Relaxed crystal structures

V3CrC (C2/m), relaxed in OFR2:
{"group": "C2/m", "cell": {"a": 9.056, "b": 4.101, "c": 6.639, "beta": 112.52}, "sites": [["V", "4i", 0.1101, 0, 0.2197], ["V", "4i", 0.1387, 0, 0.6438], ["V", "4i", 0.3667, 0, 0.0712], ["Cr", "4i", 0.3816, 0, 0.5585], ["C", "4i", 0.1279, 0, 0.9338]]}
